Relaxed point defects in AuNa3Al4Si8O24 (P2)

Each is one defect in a periodic cell, named by the atoms that it adds and removes. Nearby atoms may have rearranged, and its site needn't be the most stable one. Unless it was free, the lattice is the bulk crystal's, which may come from another functional.

One interstitial Si atom (Al8Au2Na6O48Si17, charge +4), loosely relaxed in r2SCAN:
81
Lattice="9.4653 0 -0.0208 1.5805 8.6225 -5.0097 -1.5805 8.6225 5.0097" pbc="T T T"
O 9.791 9.19 -4.449
O 7.273 8.664 -3.814
O 4.559 8.482 -3.626
O 2.011 7.992 -3.115
O 6.97 6.338 -2.712
O 2.132 10.746 -2.741
Si 8.273 12.108 -2.653
Al 5.581 5.179 -2.546
Na 10.161 6.058 -2.523
Si 3.54 7.77 -2.539
Al 10.222 9.378 -2.531
Na 5.485 10.335 -2.463
O 8.864 10.635 -2.514
Si 7.456 7.831 -2.411
Si 2.762 12.202 -2.334
O 4.108 6.307 -2.245
O 4.366 3.674 -1.907
O 9.02 7.998 -1.922
O 4.323 12.277 -1.903
O 6.493 8.544 -1.306
O 1.83 13.014 -1.284
O 8.461 12.952 -1.261
O 1.849 4.149 -1.168
O 8.475 4.349 -1.223
O 3.717 8.684 -1.198
Si 1.557 2.42 -0.817
O 5.982 5.015 -0.663
O 1.235 9.265 -0.636
O 5.978 13.544 -0.636
O 6.03 2.233 -0.255
O 1.43 6.61 -0.289
Si 7.514 5.198 -0.151
O 6.103 10.881 -0.216
O 1.442 15.347 -0.22
Si 2.843 0.474 -0.063
Al 9.481 7.817 -0.075
Si 2.799 9.469 -0.106
Si 7.527 13.677 -0.127
Al 4.877 3.635 -0.04
Na 4.759 6.924 -0.001
Au 0.158 11.202 -0.05
Al 4.757 12.125 -0.014
Na 4.944 15.454 -0.04
Al 9.37 16.352 0.015
Si 6.623 0.773 0.084
O 2.979 2.148 0.076
Si 6.637 9.411 0.069
Si 2.016 13.882 0.087
Si 2.017 5.242 0.233
O 8.143 6.604 0.186
O 3.328 10.949 0.176
O 8.082 15.136 0.199
Au 9.089 2.765 0.27
O 3.571 4.913 0.562
O 8.205 9.221 0.571
O 3.543 13.648 0.615
O 5.74 8.688 1.232
O 1.002 13.184 1.222
O 7.593 4.322 1.253
O 1.045 4.481 1.286
O 2.923 8.658 1.309
O 7.705 12.856 1.286
O 5.142 3.617 1.846
O 0.45 8.005 1.868
O 5.194 12.265 1.883
O 5.332 6.315 2.258
Si 2.021 7.784 2.335
Al 8.539 9.2 2.353
Si 6.746 12.109 2.351
Al 3.99 5.078 2.491
Na 8.639 6.037 2.471
O 2.573 6.3 2.515
Na 4.032 10.343 2.454
Si 1.3 12.318 2.523
Si 5.851 7.782 2.598
O 0.566 10.82 2.616
O 7.433 10.677 2.755
O 7.423 7.933 3.114
O 4.92 8.525 3.711
O 2.194 8.502 3.817
O -0.296 9.288 4.317

One interstitial Si atom (Al8Au2Na6O48Si17, charge +3, atomic moments summing to 0.8 μB), loosely relaxed in r2SCAN:
81
Lattice="9.4653 0 -0.0208 1.5805 8.6225 -5.0097 -1.5805 8.6225 5.0097" pbc="T T T"
O 9.776 9.148 -4.427
O 7.259 8.699 -3.814
O 4.56 8.462 -3.627
O 2.014 7.971 -3.106
O 6.927 6.383 -2.745
Si 8.299 12.127 -2.679
Al 5.584 5.174 -2.563
O 2.217 10.67 -2.568
Na 10.128 6.041 -2.502
Si 3.541 7.753 -2.537
Al 0.798 9.395 -2.499
Na 5.471 10.342 -2.467
O 8.908 10.663 -2.519
Si 7.453 7.854 -2.417
Si 2.766 12.161 -2.321
O 4.103 6.285 -2.249
O 4.359 3.642 -1.902
O 9.016 8.009 -1.923
O 4.334 12.295 -1.893
O 8.472 4.481 -1.358
O 6.497 8.563 -1.306
O 1.825 12.992 -1.283
O 8.476 12.983 -1.298
O 3.717 8.643 -1.179
O 1.895 4.208 -1.143
Si 1.524 2.452 -0.702
O 5.99 5.008 -0.684
O 1.228 9.245 -0.609
O 5.988 13.556 -0.646
O 6.052 2.236 -0.265
Si 7.541 5.2 -0.202
O 1.419 6.617 -0.242
O 6.095 10.882 -0.229
Si 7.541 13.683 -0.151
O 1.423 15.309 -0.214
Si 2.845 0.473 -0.062
Al 9.473 7.826 -0.06
Si 2.8 9.466 -0.111
Al 4.883 3.632 -0.045
Na 4.785 6.91 -0.008
Au 0.149 11.191 -0.026
Al 4.755 12.131 -0.024
Na 4.929 15.454 -0.043
Al 9.389 16.356 0.011
Si 6.629 0.77 0.079
O 3.007 2.14 0.099
Si 6.641 9.421 0.079
Si 2 13.85 0.087
Au 9.011 2.704 0.24
O 8.131 6.616 0.183
O 3.348 10.936 0.185
O 8.091 15.137 0.198
Si 2.016 5.242 0.257
O 3.582 4.929 0.585
O 8.211 9.22 0.568
O 3.533 13.646 0.601
O 7.604 4.336 1.213
O 5.733 8.666 1.212
O 7.717 12.828 1.234
O 1.006 13.136 1.229
O 1.065 4.462 1.314
O 2.924 8.669 1.317
O 5.16 3.613 1.836
O 5.177 12.306 1.848
O 0.447 8.027 1.885
O 5.336 6.317 2.26
Si 2.019 7.799 2.341
Si 6.733 12.118 2.315
Al 8.529 9.258 2.375
Na 4.073 10.352 2.435
Al 3.986 5.086 2.493
Na 8.67 6.037 2.454
O 2.577 6.319 2.534
Si 5.86 7.784 2.592
O 7.273 10.625 2.611
Si 1.276 12.31 2.566
O 0.479 10.841 2.684
O 7.426 7.937 3.108
O 4.923 8.521 3.706
O 2.214 8.515 3.822
O -0.281 9.229 4.335

One interstitial Au atom (Al8Au3Na6O48Si16, charge +1), loosely relaxed in r2SCAN:
81
Lattice="9.4653 0 -0.0208 1.5805 8.6225 -5.0097 -1.5805 8.6225 5.0097" pbc="T T T"
O 9.8 9.195 -4.411
O 4.664 8.364 -3.87
O 7.332 8.562 -3.873
O 2.075 8.103 -3.17
O 6.897 6.323 -2.688
Si 3.631 7.841 -2.685
Si 8.256 12.126 -2.656
Na 0.924 6.066 -2.557
Al 5.506 5.137 -2.484
Al 10.173 9.409 -2.491
Na 5.605 10.33 -2.465
O 8.748 10.615 -2.455
O 1.909 10.911 -2.48
Si 7.478 7.785 -2.43
Si 2.664 12.375 -2.254
O 4.128 6.391 -2.235
O 9.048 7.945 -1.961
O 4.287 3.688 -1.873
O 4.239 12.371 -1.801
O 6.569 8.6 -1.353
O 3.806 8.845 -1.386
O 8.435 4.365 -1.259
O 8.417 12.969 -1.254
O 1.743 4.162 -1.184
O 1.725 13.043 -1.152
O 1.272 9.195 -0.676
O 5.94 4.967 -0.616
O 5.958 13.611 -0.638
Si 2.931 0.555 -0.278
O 1.425 6.576 -0.313
O 6.038 2.212 -0.232
Au 8.787 2.49 -0.162
Si 2.833 9.446 -0.205
O 6.108 10.888 -0.238
Si 7.511 13.792 -0.159
Si 7.493 5.154 -0.131
Al 0.036 7.771 -0.057
O 1.41 15.271 -0.115
Al 0.031 16.435 -0.063
O 3.483 2.079 0.029
Al 4.757 3.525 -0.034
Na 4.649 6.909 -0.004
Au 9.454 11.24 -0.013
Al 4.725 12.121 0.019
Na 4.737 15.44 -0.03
Si 6.635 0.754 0.054
Si 1.898 5.123 0.145
O 8.119 6.581 0.145
Si 6.708 9.429 0.064
O 8.128 15.237 0.101
O 3.343 10.896 0.225
Si 1.928 13.821 0.256
O 8.271 9.179 0.542
O 3.46 4.865 0.612
O 3.49 13.606 0.684
Au 1.707 2.205 1.025
O 3.033 8.48 1.113
O 5.768 8.639 1.138
O 7.584 4.362 1.305
O 7.63 13.064 1.293
O 0.9 4.682 1.391
O 0.965 13.16 1.395
O 0.518 7.952 1.798
O 5.114 3.643 1.865
O 5.158 12.267 1.875
Si 2.086 7.761 2.229
O 5.345 6.343 2.251
O 0.666 10.661 2.289
Si 6.734 12.164 2.287
Al -0.728 9.411 2.406
O 7.37 10.698 2.409
Al 3.966 5.11 2.49
Na -0.78 6.088 2.49
Si 5.924 7.808 2.54
Na 3.89 10.339 2.464
O 2.622 6.325 2.63
Si 1.14 12.145 2.677
O 7.48 7.991 3.038
O 2.333 8.608 3.615
O 5.005 8.595 3.636
O -0.211 9.091 4.218

One interstitial Au atom (Al8Au3Na6O48Si16, charge +2, atomic moments summing to 1 μB), loosely relaxed in r2SCAN:
81
Lattice="9.4653 0 -0.0208 1.5805 8.6225 -5.0097 -1.5805 8.6225 5.0097" pbc="T T T"
O 9.74 9.17 -4.39
O 7.245 8.527 -3.805
O 4.586 8.461 -3.728
O 2.04 8.031 -3.143
O 6.928 6.293 -2.611
Si 3.586 7.799 -2.61
Si 8.305 12.18 -2.634
Al 5.518 5.107 -2.5
Na 0.831 6.107 -2.535
Na 5.531 10.334 -2.473
O 2.123 10.719 -2.511
Al 0.777 9.433 -2.44
O 8.856 10.687 -2.432
O 4.131 6.338 -2.259
Si 7.462 7.773 -2.349
Si 2.749 12.179 -2.314
O 4.33 3.646 -1.893
O 9.034 7.992 -1.924
O 4.323 12.28 -1.904
O 1.868 4.418 -1.352
O 6.531 8.588 -1.295
O 3.757 8.709 -1.258
O 1.842 13.052 -1.318
O 8.468 13.06 -1.263
O 8.455 4.355 -1.232
O 5.971 13.606 -0.662
O 5.962 4.916 -0.614
O 1.252 9.211 -0.617
O 6.021 2.117 -0.228
Au 8.261 2.471 -0.173
O 1.406 6.632 -0.182
O 6.14 10.913 -0.226
Si 7.518 13.801 -0.162
O 1.419 15.255 -0.185
Si 2.955 0.607 -0.133
Si 7.495 5.203 -0.135
Si 2.815 9.448 -0.144
Al 4.752 3.513 -0.018
Na 4.744 6.931 -0.016
Al 0.022 7.832 -0.012
Au 0.019 11.235 -0.009
Al 4.753 12.123 -0.019
Na 4.748 15.406 -0.023
Al 0.022 16.392 -0.012
Si 6.555 0.607 0.087
Au 1.243 2.475 0.135
Si 2.007 5.199 0.095
O 8.101 6.635 0.139
Si 6.695 9.449 0.098
Si 1.988 13.799 0.123
O 8.089 15.258 0.142
O 3.482 2.118 0.192
O 3.367 10.911 0.187
O 3.54 4.914 0.578
O 8.258 9.212 0.572
O 3.534 13.605 0.625
O 1.048 4.358 1.195
O 2.983 8.578 1.244
O 5.756 8.701 1.207
O 1.036 13.06 1.225
O 7.635 4.423 1.313
O 7.662 13.057 1.281
O 5.175 3.646 1.855
O 0.475 7.993 1.879
O 5.182 12.278 1.866
O 5.373 6.337 2.221
Si 2.047 7.774 2.304
Si 6.757 12.178 2.275
Al -0.733 9.434 2.417
Na 3.966 10.332 2.434
O 0.655 10.685 2.391
Al 3.987 5.107 2.463
Na -0.783 6.106 2.511
O 7.387 10.72 2.469
O 2.578 6.295 2.579
Si 5.924 7.799 2.564
Si 1.201 12.179 2.595
O 7.471 8.029 3.097
O 4.928 8.471 3.677
O 2.268 8.54 3.754
O -0.23 9.167 4.345

O in place of one Na atom (Al8Au2Na5O49Si16, charge -1), loosely relaxed in r2SCAN:
80
Lattice="9.4653 0 -0.0208 1.5805 8.6225 -5.0097 -1.5805 8.6225 5.0097" pbc="T T T"
O 9.802 9.195 -4.386
O 7.309 8.665 -3.81
O 4.496 8.544 -3.681
O 2.008 7.967 -3.104
O 3.951 6.022 -2.853
Si 3.559 7.573 -2.775
O 6.815 6.408 -2.705
Si 8.319 12.144 -2.675
O 2.146 10.708 -2.574
Al 5.555 5.059 -2.545
Na 10.198 6.039 -2.489
Al 0.815 9.414 -2.486
Na 5.492 10.343 -2.502
Si 7.449 7.844 -2.392
O 8.88 10.667 -2.382
Si 2.75 12.178 -2.325
O 4.326 3.59 -1.902
O 9.018 7.968 -1.9
O 4.329 12.259 -1.898
O 1.863 4.334 -1.332
O 8.461 4.524 -1.318
O 6.572 8.666 -1.315
O 1.882 13.031 -1.261
O 8.48 13.073 -1.324
O 3.946 7.709 -1.181
O 3.985 9.182 -1.019
O 5.944 4.923 -0.68
O 5.989 13.573 -0.663
O 1.305 9.144 -0.626
O 6.12 2.244 -0.229
Si 7.474 5.163 -0.159
O 1.319 6.534 -0.185
O 6.117 10.919 -0.182
Si 7.536 13.743 -0.17
O 1.332 15.193 -0.165
Si 2.785 0.761 -0.09
Au 0.054 2.607 0.016
Al 4.739 3.493 -0.019
Al 9.455 7.768 0.003
Si 2.762 9.558 0.024
Au 0.02 11.172 -0.017
Al 4.751 12.148 -0.029
Na 4.843 15.49 -0.045
Al 9.433 16.41 -0.022
Si 6.675 0.784 0.099
Si 1.978 5.117 0.116
Si 6.643 9.434 0.113
O 3.385 2.207 0.216
O 8.041 6.609 0.207
Si 2.022 13.792 0.242
O 8.076 15.198 0.203
O 3.273 11.038 0.33
O 3.635 13.57 0.529
O 3.518 4.902 0.602
O 8.213 9.222 0.639
O 7.648 4.295 1.227
O 1.039 12.816 1.168
O 7.676 12.923 1.249
O 1.036 4.383 1.255
O 5.712 8.747 1.251
O 2.892 8.694 1.389
O 5.177 3.637 1.862
O 0.431 7.943 1.914
O 5.198 12.29 1.886
O 5.364 6.333 2.306
Al 3.983 5.135 2.433
Si 1.994 7.806 2.413
Si 6.756 12.178 2.365
Na 8.629 6.023 2.531
Al 8.664 9.397 2.515
Na 4.07 10.359 2.503
O 0.613 10.593 2.483
Si 5.869 7.81 2.571
Si 1.184 12.078 2.64
O 2.609 6.356 2.657
O 7.32 10.71 2.692
O 7.425 7.984 3.103
O 4.943 8.54 3.722
O 2.13 8.566 3.861
O -0.351 9.166 4.416

O in place of one Na atom (Al8Au2Na5O49Si16, charge -3), loosely relaxed in r2SCAN:
80
Lattice="9.4653 0 -0.0208 1.5805 8.6225 -5.0097 -1.5805 8.6225 5.0097" pbc="T T T"
O 9.814 9.199 -4.386
O 7.31 8.682 -3.836
O 4.441 8.58 -3.646
O 4.143 6.232 -3.104
O 1.991 7.972 -3.061
O 6.893 6.39 -2.746
Si 8.297 12.114 -2.664
Al 5.59 5.078 -2.59
Na 10.051 6.069 -2.481
Al 0.808 9.413 -2.471
Na 5.403 10.346 -2.493
Si 3.536 7.687 -2.424
Si 7.438 7.856 -2.419
O 8.808 10.617 -2.42
O 2.031 10.746 -2.256
Si 2.679 12.226 -2.267
O 4.322 3.659 -1.932
O 8.982 7.986 -1.892
O 4.299 12.259 -1.878
O 1.932 4.555 -1.432
O 3.818 8.99 -1.356
O 8.463 4.473 -1.274
O 6.521 8.62 -1.331
O 8.474 12.992 -1.28
O 1.941 13.166 -1.175
O 3.343 6.758 -1.017
O 5.954 4.932 -0.7
O 1.253 9.096 -0.574
O 6.003 13.547 -0.647
O 6.174 2.283 -0.25
Si 2.426 5.66 -0.302
O 1.333 15.308 -0.256
O 6.113 10.881 -0.223
Si 7.482 5.142 -0.14
Si 2.846 9.421 -0.135
Au 0.312 11.198 -0.084
Si 7.545 13.702 -0.141
Na 4.848 15.488 -0.061
Si 2.816 0.742 -0.041
Al 4.755 3.512 -0.021
O 1.105 6.492 -0.003
Al 9.384 7.799 0.04
Al 4.741 12.088 -0.032
Al 9.437 16.432 0.024
Si 6.705 0.818 0.092
Au 0.718 2.609 0.148
Si 6.634 9.407 0.098
O 3.539 2.153 0.176
O 7.956 6.628 0.207
O 8.083 15.168 0.212
O 3.385 10.871 0.316
Si 2.101 13.994 0.315
O 3.692 13.497 0.531
O 3.497 4.852 0.644
O 8.193 9.229 0.616
O 1.064 12.97 1.15
O 5.7 8.703 1.224
O 0.872 4.294 1.31
O 7.599 4.307 1.258
O 2.901 8.604 1.309
O 7.675 12.888 1.28
O 5.159 3.628 1.877
O 0.402 8.024 1.949
O 5.212 12.254 1.907
O 5.322 6.327 2.344
Si 1.979 7.804 2.384
O 0.564 10.724 2.447
Si 6.76 12.136 2.414
Al 3.921 5.095 2.45
Na -0.743 6.013 2.508
Al 8.652 9.45 2.494
Na 3.968 10.342 2.494
Si 5.864 7.799 2.576
Si 1.178 12.195 2.588
O 2.583 6.357 2.686
O 7.286 10.66 2.674
O 7.414 7.987 3.108
O 4.943 8.566 3.714
O 2.11 8.572 3.833
O -0.354 9.275 4.396

O in place of one Al atom (Al7Au2Na6O49Si16, charge +1, atomic moments summing to 1.8 μB), loosely relaxed in r2SCAN:
80
Lattice="9.4653 0 -0.0208 1.5805 8.6225 -5.0097 -1.5805 8.6225 5.0097" pbc="T T T"
O 7.446 8.616 -3.814
O 4.606 8.523 -3.744
O 2.12 7.782 -3.295
O 2.235 10.679 -2.874
O 6.836 6.343 -2.76
Si 3.579 7.765 -2.684
O 9.233 10.028 -2.732
Si 8.196 12.449 -2.575
Al 5.524 5.116 -2.51
Na 0.799 6.184 -2.489
Na 5.48 10.32 -2.511
Si 2.811 12.142 -2.452
Si 7.469 7.767 -2.389
O 4.173 6.321 -2.289
O 4.321 3.645 -1.933
O 8.821 10.996 -1.914
O 4.333 12.28 -1.936
O 8.916 7.754 -1.738
O 1.82 4.327 -1.403
O 1.847 12.889 -1.4
O 3.657 8.649 -1.287
O 6.506 8.598 -1.33
O 8.467 4.571 -1.201
O 8.457 13.222 -1.198
O 5.938 4.95 -0.593
O 5.946 13.592 -0.598
O 1.193 9.214 -0.388
O 1.43 15.156 -0.375
O 6.109 2.247 -0.21
O 6.112 10.894 -0.229
Si 2.879 0.747 -0.129
Si 7.474 5.201 -0.081
O 1.334 6.541 -0.134
Si 2.794 9.358 -0.108
Si 6.7 0.782 0.042
Al 4.735 3.48 -0.036
Si 1.959 5.101 0.018
Na 4.694 6.899 -0.035
Al 9.435 7.786 -0.008
Al 4.755 12.101 0.02
Si 2.004 13.734 0.016
Si 7.468 13.825 -0.035
Na 4.725 15.519 0.011
Al 0.061 16.358 -0.011
Si 6.633 9.414 0.087
Au 0.244 11.054 0.066
O 8.366 0.683 0.176
O 3.379 2.24 0.178
O 3.38 10.834 0.171
Au -0.025 2.359 0.268
O 8.029 15.284 0.252
O 7.997 6.625 0.381
O 3.476 4.934 0.585
O 3.529 13.522 0.578
O 8.141 9.27 0.714
O 0.98 4.16 1.016
O 1.035 13.028 1.146
O 5.691 8.699 1.209
O 7.641 4.285 1.302
O 3.017 8.474 1.272
O 7.675 12.901 1.315
O 5.117 3.687 1.898
O 0.453 7.983 1.911
O 5.213 12.25 1.939
O 5.294 6.337 2.246
O 0.606 10.712 2.214
Si 2.019 7.793 2.37
Al 3.903 5.145 2.496
Na -0.75 6.085 2.498
Al -0.768 9.339 2.541
Na 3.942 10.31 2.479
Si 6.758 12.239 2.494
Si 5.878 7.799 2.574
Si 1.2 12.19 2.556
O 2.499 6.297 2.704
O 7.443 7.941 3.059
O 7.439 10.843 3.066
O 4.916 8.528 3.676
O 2.239 8.67 3.746
O -0.222 9.161 4.312

O in place of one Al atom (Al7Au2Na6O49Si16, charge +3), loosely relaxed in r2SCAN:
80
Lattice="9.4653 0 -0.0208 1.5805 8.6225 -5.0097 -1.5805 8.6225 5.0097" pbc="T T T"
O 7.552 8.689 -3.823
O 4.397 8.629 -3.673
O 1.867 7.742 -3.178
O 6.914 6.384 -2.766
O 2.167 10.74 -2.808
Si 3.538 7.82 -2.568
Si 8.263 12.205 -2.613
Al 5.525 5.143 -2.515
Na 0.794 5.876 -2.507
Si 7.514 7.82 -2.467
O 0.796 8.566 -2.498
Na 5.532 10.381 -2.517
Si 2.784 12.203 -2.415
O 4.141 6.387 -2.264
O 8.875 10.74 -2.218
O 4.28 3.655 -1.963
O 9.186 7.742 -1.858
O 4.315 12.284 -1.916
O 1.819 4.251 -1.376
O 6.657 8.628 -1.36
O 1.863 13.037 -1.378
O 8.445 4.563 -1.183
O 3.491 8.689 -1.211
O 8.502 12.827 -1.055
O 5.92 5.005 -0.621
O 5.982 13.544 -0.613
Au 9.522 11.051 -0.34
O 6.147 2.313 -0.235
O 1.38 6.558 -0.157
O 1.096 9.349 -0.201
O 6.068 10.868 -0.207
O 1.427 15.306 -0.242
Al 9.439 16.395 -0.19
Si 2.829 0.79 -0.111
Si 7.452 5.223 -0.078
Si 6.726 0.847 -0.029
Al 4.72 3.509 -0.042
Si 1.97 5.085 0.019
Na 4.591 6.883 0.032
Si 2.74 9.468 0.006
Al 4.747 12.129 0.022
Si 7.495 13.709 -0.037
Na 4.866 15.507 -0.048
Si 6.639 9.409 0.089
Si 2.015 13.846 0.059
O 8.085 15.182 0.141
O 8.369 0.725 0.186
O 3.398 2.248 0.186
O 8.039 6.683 0.221
Al 0.026 7.772 0.171
O 3.32 10.935 0.216
Au -0.056 2.427 0.322
O 3.483 4.922 0.595
O 3.546 13.626 0.602
O 8.142 9.25 0.718
O 0.965 4.2 1.036
O 5.671 8.629 1.14
O 1.021 13.189 1.167
O 2.969 8.555 1.344
O 7.605 4.414 1.36
O 7.647 12.872 1.357
O 5.152 3.664 1.896
O 0.474 10.84 1.901
O 5.186 12.276 1.944
O 0.46 7.972 1.975
O 5.332 6.302 2.281
Si 2.03 7.789 2.449
Al 3.943 5.103 2.496
Na -0.789 6.101 2.506
Si 5.857 7.789 2.539
Al -0.79 9.438 2.506
Na 3.94 10.373 2.496
Si 1.17 12.226 2.467
Si 6.715 12.225 2.524
O 2.554 6.303 2.712
O 7.426 7.971 3.015
O 7.411 10.838 3.088
O 4.918 8.56 3.64
O 2.217 8.635 3.845
O -0.255 9.251 4.272

O in place of one Al atom (Al7Au2Na6O49Si16, charge -1), loosely relaxed in r2SCAN:
80
Lattice="9.4653 0 -0.0208 1.5805 8.6225 -5.0097 -1.5805 8.6225 5.0097" pbc="T T T"
O 7.412 8.532 -3.874
O 4.596 8.535 -3.802
O 2.138 7.821 -3.301
O 6.858 6.335 -2.707
Si 3.61 7.761 -2.707
O 8.353 10.627 -2.601
Si 8.124 12.263 -2.627
Al 5.537 5.111 -2.521
Na 0.856 6.183 -2.494
Na 5.4 10.356 -2.492
O 4.179 6.3 -2.355
Si 7.494 7.776 -2.404
O 9.776 10.787 -2.269
Si 2.901 12.076 -2.208
O 2.72 10.516 -2.012
O 4.245 3.625 -1.948
O 8.954 7.774 -1.782
O 4.416 12.453 -1.813
O 6.513 8.633 -1.384
O 1.755 4.211 -1.345
O 1.874 12.973 -1.328
O 3.759 8.495 -1.245
O 8.412 4.374 -1.121
O 8.429 12.774 -1.09
O 5.892 4.921 -0.61
O 6.021 13.653 -0.556
O 1.224 9.187 -0.361
Si 2.857 9.546 -0.355
O 1.5 15.262 -0.38
Si 2.83 0.8 -0.164
O 6.019 2.21 -0.249
O 6.159 10.918 -0.233
Au 0.28 10.973 -0.231
Al 4.672 3.486 -0.051
Si 7.433 5.15 -0.079
O 1.188 6.387 -0.067
Si 6.653 0.754 0.013
Na 4.618 6.875 0.002
Al 9.396 7.758 -0.023
Si 6.655 9.42 0.048
Si 7.552 13.726 -0.022
Na 4.703 15.544 -0.03
Al 0.058 16.426 -0.037
Si 1.86 4.962 0.103
Al 4.82 12.157 0.059
Si 2.016 13.831 0.07
O 8.211 15.153 0.106
O 3.329 2.272 0.225
O 8.254 0.605 0.276
O 7.952 6.599 0.304
O 3.511 10.89 0.3
Au -0.161 2.293 0.644
O 3.414 4.95 0.585
O 8.18 9.207 0.599
O 3.548 13.588 0.599
O 5.719 8.662 1.149
O 1.041 3.988 1.225
O 2.998 8.572 1.151
O 1.013 13.163 1.181
O 7.545 4.384 1.382
O 7.673 12.983 1.42
O 5.033 3.753 1.868
O 0.449 8.016 1.889
O 5.201 12.296 1.935
O 0.497 10.788 2.012
O 5.345 6.331 2.242
Si 2.048 7.908 2.278
Al 8.635 9.422 2.44
Na 3.943 10.31 2.443
Al 3.916 5.209 2.504
Na -0.701 6.097 2.467
Si 5.898 7.81 2.542
Si 1.125 12.206 2.505
Si 6.75 12.151 2.488
O 2.576 6.437 2.694
O 7.299 10.672 2.676
O 7.455 7.963 3.031
O 4.899 8.519 3.622
O 2.201 8.805 3.673
O -0.282 9.285 4.28

O in place of one Al atom (Al7Au2Na6O49Si16, charge -3), loosely relaxed in r2SCAN:
80
Lattice="9.4653 0 -0.0208 1.5805 8.6225 -5.0097 -1.5805 8.6225 5.0097" pbc="T T T"
O 7.352 8.51 -3.927
Au 1.518 10.337 -3.87
O 4.544 8.596 -3.709
O 2.114 7.742 -3.301
O 6.877 6.336 -2.797
O 3.005 10.792 -2.665
Si 3.569 7.781 -2.646
Si 8.243 11.794 -2.586
Al 5.57 5.131 -2.502
Na 10.211 6.136 -2.53
Na 5.395 10.472 -2.505
Si 7.441 7.807 -2.423
O 9.846 11.004 -2.364
Si 2.957 12.348 -2.388
O 4.214 6.354 -2.302
O 7.585 10.405 -2.035
O 4.288 3.656 -1.924
O 8.905 7.783 -1.808
O 4.451 12.542 -1.807
O 1.803 4.325 -1.321
O 6.37 8.395 -1.304
O 1.928 12.946 -1.303
O 8.46 4.332 -1.187
O 3.622 8.592 -1.218
O 8.476 12.807 -1.194
O 5.97 4.94 -0.657
O 6.059 13.657 -0.582
O 1.497 15.21 -0.373
O 6.032 2.194 -0.265
O 1.21 9.22 -0.347
O 1.395 6.628 -0.245
Au 0.172 11.073 -0.238
Si 6.581 0.71 -0.051
Si 2.802 0.828 -0.091
Si 7.514 5.028 -0.054
Na 4.838 6.927 -0.089
Al 9.428 7.788 -0.065
Si 2.783 9.423 -0.092
Si 6.715 9.474 -0.095
O 6.021 10.911 -0.137
Si 7.601 13.647 -0.099
Al 0.048 16.331 -0.076
Al 4.736 3.533 -0.003
Al 4.771 12.17 0.03
Na 4.736 15.467 -0.03
Si 1.952 5.176 0.067
Si 2.009 13.776 0.093
O 8.235 15.086 0.102
O 8.163 0.501 0.161
O 3.352 2.298 0.171
O 3.388 10.892 0.181
O 8.12 6.462 0.321
O 3.505 5.027 0.549
O 8.196 9.169 0.581
O 3.547 13.583 0.625
O 5.771 8.722 1.11
O 1.042 13.116 1.229
O 7.5 4.161 1.293
O 1.038 4.545 1.261
O 3.01 8.612 1.336
O 7.687 12.909 1.358
O 5.142 3.77 1.801
O 0.46 7.978 1.935
O 5.192 12.293 1.92
O 5.4 6.377 2.176
O 0.552 10.728 2.273
Si 2.026 7.856 2.397
Al 8.645 9.43 2.44
Na 3.997 10.39 2.422
Si 6.755 12.11 2.441
Al 4.067 5.182 2.464
Na 8.605 5.932 2.468
Si 5.917 7.858 2.472
O 7.285 10.63 2.645
Si 1.145 12.184 2.589
O 2.664 6.426 2.715
O 7.468 7.951 3.02
O 4.85 8.516 3.54
O 2.147 8.705 3.806
O -0.341 9.269 4.403

O in place of one Al atom (Al7Au2Na6O49Si16, charge -5), loosely relaxed in r2SCAN:
80
Lattice="9.4653 0 -0.0208 1.5805 8.6225 -5.0097 -1.5805 8.6225 5.0097" pbc="T T T"
O 9.85 9.199 -4.336
O 7.39 8.617 -3.902
O 4.541 8.515 -3.79
O 2.047 7.905 -3.128
O 6.9 6.356 -2.768
Si 3.609 7.801 -2.653
O 2.137 10.599 -2.671
Si 8.259 12.104 -2.586
Al 5.589 5.081 -2.457
Na 10.226 6.009 -2.46
Si 7.497 7.802 -2.472
Al 0.805 9.377 -2.488
Na 5.484 10.377 -2.544
Si 2.743 12.064 -2.375
O 4.202 6.37 -2.275
O 8.898 10.638 -2.346
O 9.048 7.94 -1.967
O 4.321 3.667 -1.882
O 4.205 12.009 -1.784
O 6.55 8.591 -1.399
O 1.763 4.246 -1.335
O 3.748 8.717 -1.287
O 1.754 12.801 -1.271
O 8.535 4.235 -1.231
O 8.343 12.964 -1.188
O 1.263 9.164 -0.687
O 5.961 5.016 -0.579
O 5.889 13.531 -0.382
O 6.125 10.867 -0.292
Si 2.824 0.754 -0.197
O 5.964 2.262 -0.231
O 1.402 6.503 -0.22
O 1.278 15.109 -0.178
Si 2.796 9.418 -0.138
Al 4.759 12.127 -0.059
Si 7.42 13.732 -0.075
Na 4.764 15.368 -0.131
Al 9.429 16.372 -0.133
Au 8.882 2.558 -0.049
Si 6.662 9.408 0.049
Si 6.719 0.89 0.058
Al 4.661 3.53 0.096
Si 1.943 5.022 0.111
O 8.208 6.563 0.132
Al 0.084 7.77 0.065
Au 9.405 11.168 0.056
Si 1.957 13.694 0.085
O 8.003 15.219 0.134
O 3.285 2.231 0.189
Na 4.379 6.857 0.153
O 3.349 10.839 0.316
O 3.491 4.891 0.421
Si 7.041 5.574 0.523
O 8.218 9.139 0.49
O 3.477 13.547 0.659
O 5.651 8.711 1.094
O 1.028 4.278 1.233
O 2.883 8.486 1.156
O 1.038 13.007 1.27
O 7.703 12.986 1.349
O 7.655 4.365 1.446
O 6.118 6.322 1.633
O 5.21 3.458 1.838
O 0.512 8.093 1.82
O 5.195 12.232 1.9
O 7.379 10.601 2.327
Al -0.749 9.309 2.447
O 0.668 10.637 2.384
Si 6.781 12.093 2.382
Na -0.388 6.109 2.483
Si 2.382 7.614 2.484
Si 5.705 7.74 2.474
Na 3.89 10.337 2.514
O 4.114 7.159 2.645
Si 1.183 12.124 2.65
O 1.824 6.224 2.967
O 7.405 7.931 3.053
O 5.273 8.917 3.612
O 2.306 8.73 3.761
O -0.304 9.12 4.332
